Relaxed crystal structures

Au(NH3)Br (P21/m), relaxed in r2SCAN+D4:
{"group": "P2_1/m", "cell": {"a": 4.181, "b": 5.318, "c": 7.971, "beta": 103.14}, "sites": [["Au", "2e", -0.2399, 0.25, -0.0152], ["N", "2e", 0.856, 0.25, 0.2509], ["H", "2e", 0.1007, 0.25, 0.304], ["H", "4f", 0.2423, 0.5938, 0.706], ["Br", "2e", 0.6276, 0.25, 0.6737]]}

AuHS (C2/m), relaxed in r2SCAN+D4:
{"group": "C2/m", "cell": {"a": 6.226, "b": 6.697, "c": 5.428, "beta": 85.42}, "sites": [["Au", "4e", 0.25, 0.25, 0], ["S", "4i", 0.2467, 0, 0.297], ["H", "4i", 0.4618, 0, 0.3148]]}

CuAuH2S2 (Cmme), relaxed in r2SCAN+D4:
{"group": "Cmme", "cell": {"a": 14.717, "b": 5.817, "c": 4.615}, "sites": [["Cu", "4a", 0.25, 0, 0], ["Au", "4g", 0, 0.25, 0.2306], ["S", "8n", 0.1559, 0.25, 0.2407], ["H", "8n", 0.1711, 0.25, 0.5294]]}

CuAuH2S2 (P2/c), relaxed in r2SCAN+D4:
{"group": "P2/c", "cell": {"a": 7.839, "b": 4.637, "c": 5.832, "beta": 111.02}, "sites": [["Cu", "2e", 0, 0.0451, 0.25], ["Au", "2f", 0.5, 0.2347, 0.25], ["H", "4g", 0.1536, 0.4829, 0.5002], ["S", "4g", 0.1876, 0.2378, 0.0703]]}

CuAuH2Se2 (P2/c), relaxed in r2SCAN+D4:
{"group": "P2/c", "cell": {"a": 7.933, "b": 4.582, "c": 6.398, "beta": 108.44}, "sites": [["Cu", "2e", 0, 0.1371, 0.25], ["Au", "2f", 0.5, 0.2581, 0.25], ["H", "4g", 0.1429, 0.4752, 0.436], ["Se", "4g", 0.1902, 0.2246, 0.0369]]}

AgAuH2S2 (P2/c), relaxed in r2SCAN+D4:
{"group": "P2/c", "cell": {"a": 6.597, "b": 3.646, "c": 9.148, "beta": 92.23}, "sites": [["Ag", "2e", 0, 0.2968, 0.25], ["Au", "2f", 0.5, 0.2529, 0.25], ["H", "4g", 0.2621, 0.4104, 0.519], ["S", "4g", 0.2473, 0.2422, 0.0689]]}

AgAuH2S2 (Cmme), relaxed in r2SCAN+D4:
{"group": "Cmme", "cell": {"a": 15.322, "b": 7.242, "c": 4.053}, "sites": [["Ag", "4a", 0.25, 0, 0], ["Au", "4g", 0, 0.25, 0.2488], ["S", "8n", 0.1492, 0.25, 0.2499], ["H", "8n", 0.1648, 0.25, 0.5769]]}

LiAu(OH)2 (Pccm), relaxed in r2SCAN+D4:
{"group": "Pccm", "cell": {"a": 5.651, "b": 4.022, "c": 5.729}, "sites": [["Li", "2e", 0, 0, 0.25], ["Au", "2d", 0.5, 0, 0], ["O", "4q", 0.176, 0.2281, 0], ["H", "4q", 0.2117, 0.4628, 0]]}

LiAu(OH)2 (Ibam), relaxed in r2SCAN+D4:
{"group": "Ibam", "cell": {"a": 5.537, "b": 8.322, "c": 5.731}, "sites": [["Li", "4a", 0, 0, 0.25], ["Au", "4d", 0.5, 0, 0], ["O", "8j", 0.1727, 0.1145, 0], ["H", "8j", 0.2054, 0.2286, 0]]}

Li2(NH3)CN2 (P1), relaxed in r2SCAN+D4:
{"group": "P1", "cell": {"a": 5.291, "b": 3.609, "c": 5.333, "alpha": 89.04, "beta": 91.03, "gamma": 70.11}, "sites": [["C", "1a", 0, 0, 0], ["N", "1a", 0.2471, 0.8757, 0.0172], ["N", "1a", 0.7546, 0.1264, -0.0205], ["Li", "1a", 0.6354, 0.6805, 0.1457], ["Li", "1a", 0.3755, 0.314, 0.9163], ["N", "1a", 0.8565, 0.5624, 0.4788], ["H", "1a", 0.8916, 0.8011, 0.5471], ["H", "1a", 0.8097, 0.4269, 0.6316], ["H", "1a", 1.0341, 0.3797, 0.4141]]}

Li2(NH3)CN2 (P1), relaxed in r2SCAN+rVV10:
{"group": "P1", "cell": {"a": 5.287, "b": 3.599, "c": 5.304, "alpha": 89.22, "beta": 90.92, "gamma": 70.21}, "sites": [["C", "1a", 0, 0, 0], ["N", "1a", 0.2471, 0.8756, 0.0185], ["N", "1a", 0.7547, 0.1268, 0.9784], ["Li", "1a", 0.6354, 0.6817, 0.1468], ["Li", "1a", 0.376, 0.3135, 0.9134], ["N", "1a", 0.8621, 0.5613, 0.4781], ["H", "1a", 0.9007, 0.7994, 0.5457], ["H", "1a", 0.8146, 0.4276, 0.6326], ["H", "1a", 0.0377, 0.3751, 0.4102]]}

CuHS (P2/c), relaxed in r2SCAN+D4:
{"group": "P2/c", "cell": {"a": 6.068, "b": 5.426, "c": 5.191, "beta": 89.91}, "sites": [["Cu", "2e", 0, 0.047, 0.25], ["Cu", "2f", 0.5, 0.2326, 0.25], ["H", "4g", 0.1727, 0.5239, 0.4797], ["S", "4g", 0.2391, 0.2381, -0.028]]}

CuAuH2S2 (P2/c), relaxed in r2SCAN+D4:
{"group": "P2/c", "cell": {"a": 6.976, "b": 5.474, "c": 4.992, "beta": 94.08}, "sites": [["Cu", "2e", 0, 0.046, 0.25], ["Au", "2f", 0.5, 0.2367, 0.25], ["H", "4g", 0.1566, 0.5253, 0.5257], ["S", "4g", 0.2111, 0.2402, 0.9959]]}
